Relaxed surfaces of YLuO3 (P63cm)

Miller indices refer to the conventional cell with roughly a = 6.4 Å, c = 12.4 Å. A slab's termination, or an adsorbate's site, needn't be the most stable one. Unless it was free, the lattice is the bulk crystal's, which may come from another functional.

A (11-20) slab (24 Lu, 72 O and 24 Y atoms), relaxed in r2SCAN:
120
Lattice="10.9259 0 0 0 12.5573 0 0 0 27.1942" pbc="T T F"
O 0 1.385 7.777
O 3.739 1.237 7.949
O 7.187 1.237 7.949
O 3.522 5.451 7.885
O 7.404 5.451 7.885
Lu 3.639 3.357 7.966
Lu 7.287 3.357 7.966
Lu 0 3.491 7.996
O 0 5.591 8.037
O 1.826 9.05 8.754
O 9.1 9.05 8.754
O 5.463 10.289 8.788
Y 5.463 0.03 8.938
Y 1.784 0.567 8.989
Y 9.142 0.567 8.989
O 1.826 3.142 9.013
O 9.1 3.142 9.013
O 5.463 3.659 9.001
Y 5.463 6.13 9.026
Y 1.854 6.709 8.967
Y 9.072 6.709 8.967
Lu 0 9.605 9.642
Lu 3.639 9.653 9.665
Lu 7.286 9.653 9.665
O 0 11.826 9.679
O 3.876 7.472 9.854
O 7.049 7.472 9.854
O 3.38 11.813 10.005
O 7.546 11.813 10.005
O 0 7.468 10.166
O 5.463 1.191 10.832
O 1.997 5.546 10.915
O 8.929 5.546 10.915
O 1.654 1.257 11.081
O 9.272 1.257 11.081
Lu 5.463 3.335 11.13
Lu 1.83 3.424 11.137
Lu 9.096 3.424 11.137
O 5.463 5.484 11.179
O 3.642 9.364 11.875
O 7.284 9.364 11.875
O 0 10.034 11.854
Y 3.62 0.376 12.036
Y 7.306 0.376 12.036
Y 3.659 6.749 12.029
Y 7.267 6.749 12.029
Y 0 12.499 12.017
O 0 3.808 12.144
Y 0 6.297 12.05
O 3.643 3.066 12.151
O 7.282 3.066 12.151
Lu 1.813 9.641 12.9
Lu 9.113 9.641 12.9
Lu 5.463 9.681 12.909
O 5.463 11.826 12.859
O 1.705 7.479 12.991
O 9.221 7.479 12.991
O 1.941 11.788 13.146
O 8.985 11.788 13.146
O 5.463 7.527 13.244
O 0 1.248 13.95
O 3.522 5.509 14.048
O 7.404 5.509 14.048
O 3.758 1.2 14.203
O 7.168 1.2 14.203
Lu 0 3.402 14.285
Lu 3.65 3.362 14.294
Lu 7.276 3.362 14.294
O 0 5.547 14.336
O 1.819 9.344 15.043
O 9.106 9.344 15.043
Y 5.463 0.019 15.144
O 5.463 10.087 15.051
Y 1.804 0.47 15.165
Y 9.122 0.47 15.165
Y 5.463 6.221 15.177
Y 1.843 6.655 15.158
Y 9.083 6.655 15.158
O 1.821 3.085 15.319
O 9.105 3.085 15.319
O 5.463 3.755 15.34
O 0 11.762 16.015
O 3.809 7.536 16.114
O 7.117 7.536 16.114
Lu 0 9.614 16.064
Lu 3.633 9.703 16.057
Lu 7.293 9.703 16.057
O 3.466 11.824 16.279
O 7.46 11.824 16.279
O 0 7.47 16.362
O 5.463 1.189 17.028
O 2.083 5.535 17.189
O 8.843 5.535 17.189
O 1.587 1.194 17.34
O 9.339 1.194 17.34
Lu 1.823 3.374 17.529
Lu 9.102 3.374 17.529
O 5.463 5.547 17.515
Lu 5.463 3.326 17.552
Y 3.609 0.43 18.227
Y 7.317 0.43 18.227
Y 3.679 6.845 18.206
Y 7.246 6.845 18.206
O 3.637 9.421 18.181
O 7.289 9.421 18.181
O 0 9.938 18.193
Y 0 12.409 18.168
Y 0 6.308 18.256
O 3.637 2.772 18.441
O 7.289 2.772 18.441
O 0 4.01 18.406
O 1.724 7.515 19.245
O 9.202 7.515 19.245
Lu 1.824 9.635 19.229
Lu 9.102 9.635 19.229
Lu 5.463 9.77 19.198
O 5.463 11.87 19.157
O 1.941 11.73 19.309
O 8.985 11.73 19.309
O 5.463 7.663 19.417

A (10-10) slab (12 Lu, 36 O and 12 Y atoms), relaxed in r2SCAN:
60
Lattice="6.3081 0 0 0 12.5573 0 0 0 24.7102" pbc="T T F"
Lu 1.919 3.37 7.746
O 1.702 5.492 7.711
Lu 4.389 9.649 7.746
O 4.606 11.771 7.711
O 2.146 1.24 7.913
O 6.231 2.902 7.898
O 4.162 7.518 7.913
O 0.077 9.181 7.898
Y 6.298 0.549 8.116
Y 0.01 6.828 8.116
Y 3.182 0.003 9.499
O 3.052 3.765 9.516
Y 3.126 6.282 9.499
O 3.256 10.043 9.516
Lu 5.179 3.398 9.622
O 5.383 5.548 9.646
Lu 1.129 9.677 9.622
O 0.925 11.827 9.646
O 5.068 1.229 9.762
O 1.24 7.507 9.762
O 2.181 1.215 11.271
O 4.127 7.494 11.271
Lu 2.06 3.379 11.4
Lu 4.248 9.658 11.4
O 6.266 3.121 11.467
O 0.042 9.4 11.467
Y 0.007 0.401 11.556
O 2.008 5.517 11.575
Y 6.301 6.68 11.556
O 4.3 11.796 11.575
O 5.162 5.517 13.135
O 1.146 11.796 13.135
Y 3.161 0.401 13.154
O 3.112 3.121 13.243
Y 3.147 6.68 13.154
O 3.196 9.4 13.243
Lu 5.214 3.379 13.31
Lu 1.094 9.658 13.31
O 5.335 1.215 13.44
O 0.973 7.494 13.44
O 1.914 1.229 14.948
O 4.394 7.507 14.948
Lu 2.025 3.398 15.089
O 2.229 5.548 15.064
Lu 4.283 9.677 15.089
O 4.079 11.827 15.064
Y 0.028 0.003 15.211
O 6.206 3.765 15.195
Y 6.28 6.282 15.211
O 0.102 10.043 15.195
Y 3.144 0.549 16.595
Y 3.164 6.828 16.595
O 5.3 1.24 16.797
O 3.077 2.902 16.812
O 1.008 7.518 16.797
O 3.231 9.181 16.812
Lu 5.073 3.37 16.964
O 4.857 5.492 16.999
Lu 1.235 9.649 16.964
O 1.452 11.771 16.999

A (21-30) slab (30 Lu, 90 O and 30 Y atoms), relaxed in r2SCAN with the first 61 atoms held:
150
Lattice="12.5573 0 0 0 16.6896 0 0 0 26.5317" pbc="T T F"
O 11.804 8.114 11.207
O 1.219 13.386 11.257
O 7.497 4.496 11.729
Lu 9.659 4.372 11.837
O 5.526 9.768 11.78
Lu 3.381 9.935 11.838
Y 0.42 15.497 11.837
O 3.076 15.497 11.837
Y 6.698 15.497 11.837
O 9.355 15.497 11.837
O 1.219 10.09 11.891
O 11.804 4.238 11.953
O 11.804 0.761 12.352
O 1.219 6.327 12.364
Lu 9.659 0.795 12.527
Lu 3.381 6.358 12.525
O 3.767 11.921 12.526
Y 6.277 11.921 12.526
O 10.046 11.921 12.526
Y 12.555 11.921 12.526
O 7.497 0.826 12.687
O 5.526 6.391 12.699
O 5.526 2.915 13.098
Lu 3.381 2.781 13.214
Y 0.42 8.345 13.214
O 3.076 8.345 13.214
Y 6.698 8.345 13.214
O 9.355 8.345 13.214
O 7.497 13.752 13.16
Lu 9.659 13.907 13.214
O 1.219 2.657 13.322
O 11.804 14.075 13.272
O 7.497 10.456 13.794
O 5.526 15.728 13.844
Y 0.42 4.768 13.902
O 3.076 4.768 13.902
Y 6.698 4.768 13.902
O 9.355 4.768 13.902
Lu 9.659 10.332 13.901
Lu 3.381 15.896 13.902
O 11.804 10.198 14.017
O 1.219 16.05 13.956
O 11.804 6.722 14.417
O 1.219 12.287 14.429
O 3.767 1.192 14.59
Y 6.277 1.192 14.59
O 10.046 1.192 14.59
Y 12.555 1.192 14.59
Lu 9.659 6.755 14.591
Lu 3.381 12.318 14.589
O 7.497 6.786 14.752
O 5.526 12.352 14.763
O 7.497 3.023 15.225
O 5.526 8.875 15.163
Lu 9.659 3.178 15.278
O 11.804 3.346 15.336
Lu 3.381 8.741 15.279
Y 0.42 14.305 15.279
O 3.076 14.305 15.279
Y 6.698 14.305 15.279
O 9.355 14.305 15.279
O 5.459 14.516 7.767
Lu 3.36 14.834 7.755
O 1.187 14.879 7.812
O 1.327 11.113 8.327
Lu 3.456 11.188 8.449
O 3.817 0.004 8.473
O 10.101 16.552 8.461
O 5.555 11.135 8.594
Y 12.388 16.523 8.662
Y 6.161 16.587 8.665
O 7.479 1.624 8.944
Lu 9.623 1.797 9.024
Lu 3.35 7.576 9.114
O 5.467 7.679 9.1
O 9.045 13.038 9.051
O 3.09 13.162 9.11
O 11.74 1.939 9.183
O 1.223 7.513 9.193
Y 0.565 13.068 9.181
Y 6.687 13.078 9.163
O 9.085 9.501 9.748
Lu 9.582 14.954 9.712
O 7.43 15.222 9.72
Lu 3.319 3.995 9.782
O 1.237 4.239 9.85
O 3.115 9.566 9.776
O 5.433 3.918 9.875
Y 6.711 9.498 9.874
Y 0.516 9.57 9.855
O 11.777 14.842 9.931
O 11.813 11.479 10.247
O 1.188 0.315 10.302
Lu 9.598 11.453 10.325
Lu 3.335 0.432 10.462
O 10.161 5.927 10.51
O 3.684 5.998 10.461
Y 12.546 5.99 10.541
Y 6.152 5.973 10.58
O 5.49 0.422 10.684
O 7.44 11.531 10.698
Lu 9.632 7.905 11.028
O 5.532 13.633 11.032
O 9.321 2.347 11.067
Y 0.364 2.45 11.064
O 3.034 2.432 11.115
Y 6.72 2.438 11.073
O 7.458 7.713 11.154
Lu 3.41 13.533 11.189
O 1.182 8.535 15.351
O 7.531 16.455 15.779
O 5.546 4.929 15.928
Y 0.437 10.693 15.865
O 2.902 10.715 15.861
Y 6.792 10.736 15.873
O 1.179 5.393 15.973
O 9.336 10.698 15.963
Lu 9.695 16.28 15.976
Lu 3.369 5.213 16.085
O 11.83 16.202 16.072
O 11.732 12.568 16.325
O 1.221 1.603 16.384
Y 12.447 7.151 16.532
O 3.936 7.158 16.612
Y 6.26 7.158 16.576
Lu 9.672 12.714 16.614
Lu 3.391 1.727 16.732
O 9.97 7.126 16.658
O 7.556 12.673 16.7
O 5.579 1.693 16.813
Y 0.43 3.641 17.241
O 5.499 15.127 17.249
Y 6.845 3.6 17.27
O 7.485 9 17.275
Lu 9.612 9.121 17.306
O 11.729 9.244 17.268
Lu 3.359 14.867 17.347
O 9.395 3.539 17.35
O 2.8 3.631 17.381
O 1.243 14.701 17.401
Y 0.577 0.093 17.765
Y 6.798 0.157 17.778
O 2.907 0.102 17.949
O 7.536 5.666 17.91
O 9.207 0.003 17.962
O 11.765 5.424 18.025
Lu 9.654 5.52 18.011
O 11.831 1.854 18.511
Lu 9.683 1.851 18.692
O 7.553 2.067 18.819
